Relaxed structures from a DFT study of Fe on W's site beside an adatom of H in free-standing monolayer 2H-WSe2

They can include metastable forms and reference structures, such as a clean host or a free molecule. Learned potentials proposed many of the starting structures, and made any amorphous part.

A slab (FeHSe72W35, net moment 3 μB), relaxed in r2SCAN+rVV10:
109
Lattice="19.7951 0 0 -9.8975 17.143 0 0 0 19" pbc="T T F"
Se -0.005 1.941 7.703
Se 6.593 1.896 7.731
Se 9.887 1.904 7.695
Se 13.183 1.906 7.675
Se 16.489 1.909 7.673
Se 4.95 4.748 7.719
Se -1.654 4.805 7.657
Se 1.658 4.762 7.697
Se 8.244 4.76 7.705
Se 11.539 4.767 7.69
Se 14.839 4.774 7.675
Se -3.302 7.634 7.688
Se 0.006 7.627 7.691
Se 3.306 7.615 7.7
Se 6.602 7.617 7.706
Se 9.898 7.624 7.705
Se 13.192 7.629 7.695
Se -4.95 10.487 7.711
Se -1.651 10.484 7.697
Se 1.652 10.475 7.694
Se 4.956 10.473 7.7
Se 8.261 10.482 7.719
Se 11.553 10.486 7.731
Se -3.314 13.342 7.739
Se -0.007 13.331 7.697
Se 3.296 13.325 7.691
Se 6.604 13.327 7.698
Se -1.659 16.187 7.711
Se 1.636 16.186 7.687
Se 4.911 16.173 7.657
Se 8.216 16.178 7.704
Se 3.312 1.861 7.758
Se 9.942 13.343 7.758
Se -6.605 13.355 7.763
Se -4.97 16.185 7.763
Se -8.384 16.269 8.052
Fe 19.459 0.196 9.271
W -1.657 2.923 9.324
W 14.837 2.863 9.332
W -3.301 5.722 9.343
W 3.293 17.141 9.343
W 6.538 17.116 9.325
W 9.899 0.001 9.362
W 1.693 2.883 9.384
W 4.952 2.857 9.403
W 8.254 2.858 9.375
W 11.545 2.857 9.351
W -0.008 5.719 9.352
W 3.297 5.717 9.373
W 6.601 5.715 9.374
W 9.897 5.715 9.364
W 13.196 5.717 9.351
W -4.948 8.57 9.363
W -1.647 8.575 9.356
W 1.655 8.573 9.36
W 4.95 8.571 9.368
W 8.249 8.569 9.374
W 11.549 8.566 9.375
W -6.58 11.422 9.4
W -3.292 11.419 9.379
W 0.004 11.427 9.362
W 3.301 11.424 9.36
W 6.595 11.43 9.373
W 9.9 11.426 9.403
W 8.249 14.236 9.384
W -4.946 14.284 9.433
W -1.638 14.284 9.379
W 1.648 14.282 9.356
W 4.941 14.291 9.353
W -3.284 17.131 9.4
W 3.385 0.016 9.5
W 11.575 14.203 9.5
Se -0.023 1.905 10.954
Se 9.91 1.905 11.028
Se 13.2 1.907 11.006
Se 16.494 1.906 10.976
Se -1.659 4.781 11.022
Se 1.636 4.783 11.04
Se 4.953 4.778 11.046
Se 8.254 4.765 11.036
Se 11.552 4.759 11.019
Se 14.847 4.758 11.007
Se -3.295 7.615 11.018
Se 0.001 7.622 11.019
Se 3.298 7.623 11.033
Se 6.597 7.62 11.037
Se 9.898 7.612 11.036
Se 13.203 7.608 11.029
Se -4.928 10.45 11.047
Se -1.636 10.467 11.033
Se 1.653 10.474 11.026
Se 4.945 10.476 11.033
Se 8.236 10.465 11.046
Se 0.015 13.327 11.033
Se 3.298 13.332 11.019
Se 6.574 13.336 11.04
Se -1.616 16.186 11.047
Se 1.656 16.19 11.018
Se 4.928 16.19 11.022
Se 8.238 16.212 10.953
Se 3.309 1.945 11.098
Se 6.62 1.911 11.055
Se 11.554 10.454 11.055
Se -6.54 13.26 11.126
Se -3.266 13.315 11.056
Se 9.868 13.304 11.099
Se -4.855 16.177 11.126
H -9.257 16.774 11.128
Se -7.979 16.035 11.343

A slab (FeHSe72W35, net moment 5 μB), relaxed in r2SCAN+rVV10:
109
Lattice="19.7951 0 0 -9.8975 17.143 0 0 0 19" pbc="T T F"
Se 3.289 1.896 7.234
Se 6.607 1.901 7.244
Se -0.026 2.009 7.218
Se -1.672 4.812 7.241
Se 1.654 4.817 7.226
Se 4.949 4.767 7.246
Se -8.122 16.092 7.159
Se -4.888 16.165 7.231
Se 9.901 1.903 7.269
Se 13.193 1.899 7.296
Se 16.481 1.885 7.326
Se 8.249 4.762 7.263
Se 11.545 4.759 7.278
Se 14.836 4.759 7.284
Se -3.308 7.629 7.271
Se -0.002 7.639 7.262
Se 3.304 7.639 7.257
Se 6.6 7.623 7.267
Se 9.894 7.618 7.275
Se 13.192 7.617 7.277
Se -4.943 10.466 7.269
Se -1.643 10.478 7.267
Se 1.657 10.487 7.271
Se 4.953 10.484 7.28
Se 8.243 10.477 7.295
Se 11.542 10.469 7.284
Se -6.58 13.294 7.265
Se -3.28 13.317 7.261
Se 0.015 13.332 7.272
Se 3.317 13.341 7.305
Se 6.61 13.349 7.32
Se 9.871 13.323 7.304
Se -1.626 16.181 7.26
Se 1.659 16.189 7.287
Se 4.951 16.185 7.309
Se 8.349 16.265 7.561
Fe 0.392 0.085 8.761
W 9.897 0.001 8.938
W 1.632 2.918 8.875
W 4.945 2.851 8.897
W 8.242 2.854 8.924
W 11.536 2.856 8.947
W -1.689 2.953 8.929
W -3.304 5.73 8.939
W -0.004 5.727 8.917
W 3.299 5.728 8.912
W 6.592 5.71 8.923
W 9.891 5.712 8.937
W 13.19 5.718 8.945
W -4.951 8.572 8.941
W -1.651 8.579 8.933
W 1.653 8.579 8.929
W 4.948 8.57 8.935
W 8.244 8.561 8.944
W 11.544 8.563 8.944
W -6.583 11.408 8.942
W -3.292 11.421 8.934
W 0.004 11.429 8.937
W 11.559 14.226 8.931
W -4.926 14.276 8.918
W -1.64 14.279 8.931
W -6.556 17.087 8.877
W -3.279 17.14 8.913
W 16.385 0.001 9.039
W 14.83 2.867 8.965
W 3.3 11.421 8.951
W 6.585 11.421 8.963
W 9.902 11.417 8.962
W 8.244 14.196 9.037
W 1.646 14.284 8.952
W 4.952 14.292 8.99
W 3.29 17.139 8.97
Se -0.018 1.917 10.51
Se 3.269 1.884 10.524
Se 6.582 1.903 10.577
Se 9.879 1.906 10.603
Se 13.174 1.914 10.626
Se 16.494 1.952 10.633
Se 4.938 4.747 10.574
Se -1.647 4.81 10.615
Se 1.652 4.774 10.577
Se 8.235 4.756 10.592
Se 11.536 4.765 10.607
Se 14.838 4.782 10.615
Se -3.299 7.631 10.605
Se 0.004 7.624 10.589
Se 3.297 7.615 10.592
Se 6.59 7.604 10.6
Se 9.893 7.61 10.608
Se 13.195 7.62 10.61
Se -4.937 10.471 10.609
Se -1.645 10.476 10.602
Se 1.645 10.47 10.606
Se 4.937 10.454 10.617
Se 8.245 10.455 10.618
Se 11.559 10.459 10.614
Se -6.57 13.319 10.596
Se -3.29 13.328 10.594
Se -0.005 13.328 10.608
Se 3.283 13.319 10.624
Se 9.943 13.297 10.649
Se -8.202 16.168 10.557
Se -4.925 16.186 10.576
Se -1.651 16.187 10.594
Se 1.624 16.189 10.618
Se 6.568 13.28 10.669
Se 4.872 16.178 10.688
Se 8.203 16.159 10.722
H 7.364 15.658 11.841

A slab (FeHSe72W35, charge +1, net moment 2 μB), relaxed in r2SCAN+rVV10:
109
Lattice="19.7951 0 0 -9.8975 17.143 0 0 0 19" pbc="T T F"
Se 3.312 1.912 7.199
Se 6.612 1.906 7.208
Se 9.91 1.902 7.225
Se 0.027 1.987 7.185
Se 14.85 4.744 7.237
Se -1.652 4.777 7.218
Se 1.665 4.823 7.182
Se 4.962 4.774 7.204
Se 8.259 4.762 7.221
Se 11.555 4.754 7.233
Se -3.305 7.619 7.227
Se -0.003 7.638 7.215
Se 3.307 7.638 7.217
Se 6.606 7.622 7.225
Se 9.901 7.615 7.233
Se 13.196 7.611 7.232
Se -4.959 10.475 7.23
Se -1.654 10.481 7.225
Se 1.651 10.487 7.229
Se 4.951 10.48 7.239
Se 11.538 10.47 7.246
Se -6.612 13.331 7.228
Se -3.302 13.33 7.224
Se 0.004 13.336 7.229
Se -8.247 16.189 7.237
Se -4.928 16.178 7.194
Se -1.643 16.19 7.223
Se 1.658 16.188 7.243
Se 13.209 1.894 7.253
Se 16.505 1.852 7.273
Se 8.244 10.471 7.256
Se 3.31 13.337 7.262
Se 6.603 13.335 7.284
Se 9.859 13.32 7.274
Se 4.962 16.177 7.282
Se 8.368 16.235 7.551
Fe 0.271 0.243 8.777
W 1.66 2.934 8.846
W 6.594 0.002 8.878
W 9.895 0.003 8.896
W -1.644 2.882 8.891
W 4.959 2.867 8.865
W 8.253 2.854 8.884
W 11.549 2.853 8.903
W 14.858 2.851 8.92
W -3.3 5.713 8.895
W 0.012 5.731 8.876
W 3.31 5.726 8.873
W 6.602 5.713 8.883
W 9.903 5.709 8.895
W 13.203 5.707 8.9
W -1.653 8.575 8.888
W 1.649 8.577 8.886
W 4.952 8.568 8.894
W 8.25 8.557 8.905
W 11.549 8.559 8.902
W 14.844 8.569 8.896
W -3.306 11.427 8.891
W -0.005 11.431 8.894
W 3.296 11.42 8.909
W 6.584 11.409 8.927
W 9.895 11.411 8.929
W 13.194 11.429 8.902
W 11.526 14.235 8.912
W -4.953 14.294 8.886
W -1.652 14.285 8.89
W 1.641 14.283 8.91
W -6.564 17.125 8.859
W 3.293 17.138 8.926
W 8.229 14.18 9.016
W 4.947 14.277 8.953
W 6.536 17.129 8.999
Se 0.038 1.91 10.472
Se 3.296 1.912 10.508
Se 6.594 1.908 10.542
Se 1.663 4.792 10.548
Se 4.952 4.759 10.542
Se -8.307 16.236 10.454
Se 9.891 1.905 10.563
Se 13.191 1.911 10.581
Se 16.516 1.926 10.599
Se -1.631 4.783 10.555
Se 8.248 4.756 10.553
Se 11.548 4.76 10.565
Se 14.852 4.767 10.572
Se -3.297 7.621 10.559
Se 0 7.627 10.55
Se 3.298 7.618 10.551
Se 6.596 7.603 10.561
Se 9.901 7.604 10.568
Se 13.202 7.612 10.566
Se 4.931 10.448 10.579
Se 8.243 10.443 10.586
Se -4.949 10.475 10.563
Se -1.656 10.477 10.557
Se 1.637 10.47 10.563
Se 11.561 10.454 10.576
Se -6.588 13.339 10.569
Se -3.305 13.335 10.552
Se -0.016 13.33 10.565
Se 3.271 13.315 10.587
Se 6.549 13.259 10.64
Se 9.927 13.282 10.63
Se -4.949 16.194 10.553
Se -1.661 16.193 10.551
Se 1.624 16.188 10.576
Se 4.881 16.175 10.633
Se 8.183 16.119 10.736
H 7.294 15.63 11.818

A slab (FeHSe72W35, charge +1), relaxed in r2SCAN+rVV10:
109
Lattice="19.7951 0 0 -9.8975 17.143 0 0 0 19" pbc="T T F"
Se 0.007 1.896 7.222
Se 3.317 1.914 7.194
Se 6.613 1.908 7.219
Se 9.909 1.907 7.24
Se -1.654 4.75 7.239
Se 1.652 4.782 7.204
Se 4.959 4.772 7.219
Se 8.257 4.767 7.235
Se 11.553 4.76 7.25
Se -3.304 7.612 7.243
Se -0.002 7.623 7.23
Se 3.304 7.626 7.231
Se 6.606 7.627 7.24
Se 9.9 7.624 7.249
Se 13.194 7.617 7.249
Se -4.957 10.475 7.243
Se -1.651 10.475 7.237
Se 1.655 10.481 7.242
Se -6.61 13.335 7.239
Se -3.297 13.329 7.23
Se 0.007 13.335 7.241
Se -8.252 16.2 7.222
Se -4.93 16.182 7.203
Se -1.641 16.191 7.231
Se 13.209 1.901 7.268
Se 16.496 1.853 7.299
Se 14.848 4.745 7.258
Se 4.956 10.485 7.255
Se 8.251 10.488 7.268
Se 11.534 10.485 7.258
Se 3.313 13.341 7.27
Se 6.609 13.356 7.305
Se 9.853 13.358 7.299
Se 1.661 16.191 7.255
Se 4.974 16.188 7.305
Se 8.343 16.245 7.495
Fe 0.19 0.11 8.73
W 3.315 -0.001 8.854
W 6.595 0.003 8.886
W 9.895 0.003 8.907
W 13.19 0.001 8.939
W -1.645 2.852 8.916
W 1.657 2.871 8.854
W 4.955 2.861 8.875
W 8.251 2.858 8.897
W 11.547 2.857 8.919
W 14.853 2.854 8.943
W 0.007 5.711 8.889
W 3.301 5.71 8.886
W 6.601 5.715 8.897
W 9.9 5.715 8.91
W 13.2 5.713 8.918
W 16.498 5.707 8.912
W -4.95 8.57 8.911
W -1.65 8.569 8.902
W 1.65 8.568 8.898
W 4.951 8.567 8.907
W 8.249 8.571 8.919
W 11.547 8.574 8.918
W -3.302 11.429 8.902
W -0.001 11.427 8.905
W 3.298 11.425 8.921
W 6.596 11.421 8.939
W 9.898 11.436 8.943
W 13.192 11.433 8.912
W -8.25 14.291 8.916
W -4.947 14.293 8.889
W -1.652 14.286 8.898
W 1.646 14.285 8.921
W 4.943 14.282 8.966
W 8.224 14.261 9.03
W 6.565 17.134 9.03
Se 0.015 1.793 10.438
Se -8.337 16.259 10.436
Se 3.296 1.902 10.525
Se 1.652 4.747 10.549
Se -4.96 16.199 10.55
Se 6.592 1.906 10.552
Se 9.887 1.906 10.574
Se 13.185 1.913 10.6
Se 16.509 1.931 10.629
Se -1.63 4.765 10.57
Se 4.947 4.755 10.553
Se 8.244 4.759 10.567
Se 11.544 4.765 10.581
Se 14.85 4.773 10.591
Se -3.294 7.618 10.573
Se 0.002 7.613 10.562
Se 3.296 7.606 10.562
Se 6.595 7.609 10.574
Se 9.899 7.615 10.581
Se 13.2 7.62 10.581
Se -4.947 10.48 10.573
Se -1.653 10.474 10.568
Se 1.64 10.465 10.573
Se 4.936 10.454 10.587
Se 8.25 10.461 10.6
Se 11.559 10.473 10.59
Se -6.585 13.348 10.57
Se -3.303 13.338 10.562
Se -0.014 13.33 10.574
Se 3.272 13.317 10.601
Se 6.558 13.279 10.641
Se 9.928 13.331 10.629
Se -1.663 16.193 10.562
Se 1.624 16.19 10.587
Se 4.882 16.182 10.641
Se 8.156 16.137 10.846
H 7.163 15.564 11.806

A slab (FeHSe72W35, charge +1, net moment 2 μB), relaxed in r2SCAN+rVV10:
109
Lattice="19.7951 0 0 -9.8975 17.143 0 0 0 19" pbc="T T F"
Se -1.663 4.82 7.642
Se 3.286 1.843 7.744
Se 6.582 1.894 7.715
Se 9.884 1.904 7.682
Se 13.183 1.908 7.665
Se 16.484 1.915 7.66
Se -0.028 1.969 7.67
Se 4.944 4.741 7.699
Se 1.654 4.772 7.681
Se 8.239 4.755 7.691
Se 11.535 4.763 7.677
Se 14.833 4.776 7.661
Se -3.305 7.638 7.671
Se 0.006 7.636 7.672
Se 3.307 7.618 7.685
Se 6.6 7.612 7.691
Se 9.895 7.618 7.69
Se 13.189 7.624 7.681
Se -4.948 10.482 7.696
Se -1.648 10.487 7.684
Se 1.657 10.481 7.68
Se 4.962 10.476 7.688
Se 8.261 10.475 7.706
Se 11.552 10.476 7.716
Se -6.599 13.339 7.75
Se -3.309 13.339 7.724
Se 0 13.336 7.685
Se 3.307 13.332 7.682
Se 6.616 13.332 7.688
Se 9.944 13.332 7.749
Se -1.658 16.189 7.701
Se 1.644 16.191 7.678
Se 4.933 16.182 7.655
Se 8.258 16.195 7.718
Se -4.964 16.175 7.751
Se -8.367 16.233 8.038
W 13.201 0.004 9.334
Fe 19.533 0.239 9.271
W -1.665 2.936 9.312
W 11.541 2.856 9.34
W 14.835 2.869 9.323
W -0.011 5.731 9.336
W 13.192 5.715 9.339
W 16.486 5.728 9.33
W -1.647 8.577 9.341
W 1.655 8.576 9.345
W 14.845 8.568 9.349
W 0.008 11.431 9.349
W 3.308 11.428 9.348
W 1.655 14.286 9.345
W 4.956 14.295 9.345
W 6.562 17.135 9.323
W 9.902 0.004 9.352
W 4.934 2.85 9.385
W 1.644 2.884 9.362
W 8.246 2.853 9.361
W 3.301 5.713 9.355
W 6.592 5.707 9.359
W 9.892 5.711 9.351
W 4.953 8.57 9.354
W 8.247 8.562 9.361
W 11.547 8.559 9.362
W -6.58 11.409 9.387
W -3.291 11.418 9.366
W 6.603 11.43 9.362
W 9.902 11.415 9.393
W 8.262 14.235 9.379
W -4.942 14.274 9.421
W -1.636 14.284 9.367
W -3.291 17.137 9.387
W 11.583 14.176 9.497
W -6.53 17.127 9.478
Se 8.275 16.222 10.939
Se -0.042 1.939 10.951
Se 6.606 1.912 11.042
Se 9.905 1.906 11.019
Se 13.199 1.91 10.998
Se 16.492 1.918 10.973
Se -1.665 4.799 11.008
Se 1.633 4.79 11.018
Se 4.944 4.768 11.033
Se 8.248 4.76 11.023
Se 11.547 4.758 11.009
Se 14.842 4.764 10.998
Se -3.297 7.619 11.006
Se 0.001 7.629 11.007
Se 3.298 7.623 11.017
Se 6.594 7.613 11.024
Se 9.895 7.605 11.025
Se 13.201 7.605 11.017
Se -4.925 10.443 11.036
Se 11.555 10.443 11.045
Se -1.633 10.468 11.019
Se 1.658 10.477 11.013
Se 4.949 10.475 11.021
Se 8.236 10.455 11.036
Se -3.261 13.311 11.046
Se 0.021 13.33 11.022
Se 3.306 13.336 11.009
Se 6.583 13.336 11.034
Se -1.618 16.188 11.033
Se 1.662 16.194 11.008
Se 4.945 16.197 11.012
Se 3.278 1.922 11.071
Se -6.527 13.238 11.118
Se 9.87 13.286 11.096
Se -4.859 16.17 11.108
H -9.235 16.715 11.149
Se -7.956 15.986 11.358

A slab (FeHSe72W35, charge +1, net moment 2 μB), relaxed in r2SCAN+rVV10:
109
Lattice="19.7951 0 0 -9.8975 17.143 0 0 0 19" pbc="T T F"
Se 3.298 1.87 7.749
Se 6.593 1.903 7.715
Se 9.893 1.907 7.688
Se 13.191 1.906 7.674
Se 16.502 1.902 7.674
Se 0.003 1.975 7.668
Se -1.655 4.803 7.666
Se 1.664 4.777 7.692
Se 4.953 4.752 7.703
Se 8.248 4.761 7.695
Se 11.544 4.765 7.685
Se 14.843 4.768 7.674
Se -3.303 7.633 7.682
Se 0.004 7.631 7.683
Se 3.307 7.621 7.69
Se 6.605 7.617 7.695
Se 9.9 7.622 7.696
Se 13.193 7.624 7.688
Se -4.952 10.482 7.702
Se -1.652 10.483 7.69
Se 1.649 10.478 7.686
Se 4.952 10.471 7.69
Se 8.26 10.479 7.704
Se 11.547 10.483 7.715
Se -6.592 13.34 7.741
Se -3.308 13.34 7.722
Se -0.006 13.334 7.69
Se 3.292 13.326 7.683
Se 6.594 13.315 7.692
Se -4.95 16.184 7.741
Se -1.655 16.192 7.702
Se 1.637 16.189 7.682
Se 4.912 16.177 7.666
Se 8.19 16.155 7.668
Se 9.928 13.354 7.75
Se -8.297 16.22 7.943
W 13.186 0.002 9.342
Fe 19.652 0.084 9.284
W -1.643 2.907 9.326
W 11.549 2.857 9.348
W 14.846 2.859 9.335
W -3.305 5.725 9.343
W -0.001 5.728 9.348
W 13.199 5.714 9.348
W 4.938 14.282 9.348
W 6.559 17.114 9.326
W 6.612 0 9.385
W 9.9 0.005 9.356
W 1.657 2.896 9.378
W 4.951 2.861 9.388
W 8.255 2.858 9.365
W 3.309 5.724 9.363
W 6.602 5.715 9.364
W 9.9 5.714 9.357
W -1.649 8.576 9.351
W 1.653 8.576 9.353
W 4.953 8.57 9.358
W 8.251 8.57 9.364
W 11.55 8.567 9.366
W 14.844 8.568 9.357
W -6.591 11.419 9.386
W -3.295 11.422 9.37
W 0.001 11.429 9.356
W 3.298 11.426 9.353
W 6.596 11.417 9.363
W 9.897 11.427 9.389
W -4.942 14.283 9.413
W -1.641 14.287 9.37
W 1.647 14.285 9.351
W 8.219 14.262 9.379
W -8.205 14.221 9.466
W -6.519 17.14 9.465
Se 6.616 1.916 11.045
Se 9.911 1.908 11.024
Se 13.204 1.907 11.008
Se 16.509 1.899 10.98
Se -0.006 1.953 10.996
Se -1.658 4.785 11.013
Se 1.651 4.801 11.031
Se 4.956 4.777 11.039
Se 8.256 4.765 11.028
Se 11.553 4.76 11.016
Se 14.849 4.757 11.008
Se -3.297 7.619 11.017
Se 0.001 7.628 11.017
Se 3.301 7.629 11.025
Se 6.6 7.619 11.029
Se 9.9 7.612 11.028
Se 13.201 7.608 11.025
Se -4.934 10.453 11.037
Se -1.639 10.47 11.027
Se 1.651 10.477 11.02
Se 4.942 10.472 11.025
Se 8.239 10.465 11.039
Se 11.548 10.457 11.045
Se -3.269 13.318 11.047
Se 0.011 13.33 11.026
Se 3.293 13.331 11.017
Se 6.566 13.314 11.031
Se -1.621 16.191 11.037
Se 1.652 16.191 11.016
Se 4.925 16.189 11.013
Se 8.204 16.174 10.996
Se 3.297 1.935 11.072
Se -6.542 13.264 11.102
Se 9.872 13.322 11.073
Se -4.859 16.179 11.101
H -9.249 16.771 11.179
Se -7.958 16.025 11.334

A slab (FeHSe72W35, charge +1, net moment 4 μB), relaxed in r2SCAN+rVV10:
109
Lattice="19.7951 0 0 -9.8975 17.143 0 0 0 19" pbc="T T F"
Se 3.319 1.916 7.165
Se 6.618 1.905 7.19
Se 9.906 1.904 7.214
Se 13.194 1.896 7.245
Se -0.002 1.968 7.179
Se -1.661 4.785 7.187
Se 1.659 4.811 7.168
Se 4.96 4.777 7.191
Se 8.256 4.766 7.207
Se 11.548 4.759 7.223
Se 14.838 4.753 7.23
Se -3.306 7.618 7.216
Se -0.003 7.632 7.207
Se 3.305 7.637 7.203
Se 6.603 7.626 7.213
Se 9.896 7.621 7.222
Se 13.192 7.616 7.218
Se -4.952 10.469 7.216
Se -1.647 10.476 7.209
Se 1.654 10.484 7.217
Se 4.951 10.483 7.233
Se 8.24 10.478 7.245
Se 11.536 10.473 7.23
Se -6.584 13.311 7.194
Se -3.287 13.323 7.206
Se 0.01 13.331 7.218
Se -8.182 16.149 7.171
Se -4.901 16.174 7.171
Se -1.63 16.185 7.204
Se 1.658 16.188 7.234
Se 16.476 1.87 7.274
Se 3.316 13.342 7.259
Se 6.599 13.346 7.274
Se 9.857 13.333 7.27
Se 4.961 16.183 7.272
Se 8.39 16.272 7.583
Fe 0.422 0.224 8.727
W 1.663 2.914 8.82
W 4.958 2.86 8.844
W -6.548 17.125 8.821
W 6.611 -0.001 8.859
W 9.894 0.002 8.884
W 8.25 2.859 8.87
W 11.539 2.856 8.894
W 14.832 2.862 8.915
W 18.101 2.921 8.878
W -3.296 5.713 8.884
W 0.001 5.714 8.861
W 3.303 5.725 8.858
W 6.602 5.714 8.87
W 9.897 5.713 8.883
W 13.193 5.719 8.89
W -1.654 8.576 8.876
W 1.652 8.574 8.874
W 4.95 8.566 8.883
W 8.245 8.564 8.894
W 11.548 8.565 8.889
W 14.842 8.568 8.883
W -6.596 11.427 8.885
W -3.297 11.422 8.876
W -0.002 11.426 8.883
W 3.294 11.419 8.901
W 6.584 11.418 8.92
W 9.897 11.415 8.914
W 11.573 14.22 8.88
W -4.942 14.284 8.862
W -1.646 14.284 8.875
W 1.639 14.284 8.901
W 3.287 17.136 8.921
W 16.386 0.008 9.012
W 8.207 14.186 9.011
W 4.952 14.288 8.951
Se 0.007 1.863 10.423
Se -8.268 16.209 10.434
Se 3.297 1.903 10.484
Se 6.593 1.906 10.524
Se 1.656 4.768 10.525
Se 4.948 4.755 10.522
Se 8.243 4.759 10.541
Se -3.298 7.622 10.547
Se 0.001 7.617 10.533
Se 3.296 7.612 10.54
Se -4.944 10.474 10.548
Se -1.652 10.473 10.547
Se -3.298 13.332 10.535
Se -4.939 16.193 10.524
Se -1.657 16.19 10.541
Se 9.882 1.907 10.551
Se 13.172 1.914 10.576
Se 16.488 1.956 10.598
Se -1.635 4.789 10.56
Se 11.54 4.766 10.555
Se 14.84 4.781 10.561
Se 6.593 7.604 10.55
Se 9.897 7.61 10.555
Se 13.198 7.62 10.557
Se 4.931 10.447 10.568
Se 1.637 10.465 10.554
Se 8.245 10.45 10.575
Se 11.561 10.46 10.562
Se -6.567 13.33 10.555
Se -0.015 13.326 10.554
Se 3.271 13.316 10.577
Se 6.546 13.263 10.644
Se 9.938 13.299 10.601
Se 1.617 16.188 10.568
Se 4.861 16.178 10.648
Se 8.176 16.147 10.71
H 7.341 15.661 11.835

A slab (FeHSe72W35, charge +1, net moment 4 μB), relaxed in r2SCAN+rVV10:
109
Lattice="19.7951 0 0 -9.8975 17.143 0 0 0 19" pbc="T T F"
Se 16.475 1.917 7.645
Se -1.659 4.806 7.649
Se 4.905 16.176 7.648
Se 6.595 1.894 7.724
Se 9.886 1.905 7.687
Se 13.176 1.907 7.666
Se -0.001 1.962 7.675
Se 4.954 4.747 7.711
Se 1.66 4.777 7.673
Se 8.244 4.759 7.699
Se 11.536 4.768 7.68
Se 14.833 4.779 7.666
Se -3.305 7.637 7.676
Se 0.005 7.629 7.682
Se 3.308 7.615 7.693
Se 6.603 7.616 7.695
Se 9.898 7.624 7.699
Se 13.19 7.628 7.688
Se -4.95 10.485 7.709
Se -1.651 10.483 7.691
Se 1.651 10.475 7.683
Se 4.957 10.47 7.693
Se 8.263 10.479 7.711
Se 11.554 10.484 7.724
Se -3.314 13.342 7.738
Se -0.007 13.331 7.691
Se 3.293 13.324 7.683
Se 6.591 13.316 7.672
Se -1.658 16.187 7.708
Se 1.632 16.186 7.676
Se 8.2 16.165 7.678
Se 3.311 1.858 7.764
Se 9.944 13.346 7.765
Se -6.596 13.351 7.759
Se -4.962 16.18 7.759
Se -8.388 16.271 8.083
Fe 19.392 0.237 9.241
W 13.183 -0.002 9.333
W -1.671 2.911 9.306
W 11.542 2.861 9.344
W 14.834 2.864 9.321
W -3.306 5.727 9.334
W -0.001 5.716 9.341
W 13.191 5.716 9.344
W -1.651 8.573 9.348
W 1.648 14.286 9.348
W 4.948 14.287 9.341
W 6.539 17.134 9.305
W 9.903 0.002 9.357
W 1.691 2.916 9.37
W 4.958 2.857 9.398
W 8.254 2.856 9.37
W 3.297 5.713 9.364
W 6.601 5.718 9.367
W 9.897 5.714 9.358
W 1.655 8.575 9.351
W 4.955 8.568 9.36
W 8.246 8.567 9.367
W 11.551 8.566 9.37
W 14.846 8.566 9.357
W -6.583 11.418 9.399
W -3.289 11.417 9.376
W 0.006 11.425 9.356
W 3.299 11.422 9.351
W 6.599 11.432 9.364
W 9.902 11.42 9.398
W 8.216 14.218 9.369
W -4.946 14.284 9.436
W -1.634 14.283 9.376
W -3.282 17.134 9.399
W -8.191 14.19 9.511
W -6.487 17.141 9.51
Se -0.015 1.905 10.934
Se 8.243 16.205 10.93
Se 9.912 1.907 11.024
Se 13.197 1.908 10.998
Se 16.487 1.909 10.969
Se -1.661 4.774 11.004
Se 1.636 4.795 11.041
Se 4.955 4.779 11.041
Se 8.255 4.765 11.03
Se 11.55 4.76 11.015
Se 14.843 4.76 10.998
Se -3.296 7.613 11.015
Se 0 7.62 11.01
Se 3.299 7.623 11.023
Se 6.597 7.619 11.034
Se 9.898 7.611 11.03
Se 13.202 7.605 11.024
Se -4.926 10.444 11.043
Se -1.633 10.463 11.028
Se 1.654 10.473 11.022
Se 4.945 10.474 11.023
Se 8.235 10.462 11.041
Se 0.02 13.325 11.028
Se 3.299 13.333 11.009
Se 6.562 13.329 11.042
Se -1.61 16.186 11.043
Se 1.656 16.19 11.014
Se 4.932 16.194 11.004
Se 3.304 1.949 11.088
Se 6.624 1.913 11.054
Se 11.553 10.45 11.055
Se -6.526 13.244 11.139
Se -3.26 13.311 11.055
Se 9.861 13.306 11.088
Se -4.835 16.172 11.138
H -9.224 16.757 11.096
Se -7.955 16.021 11.355
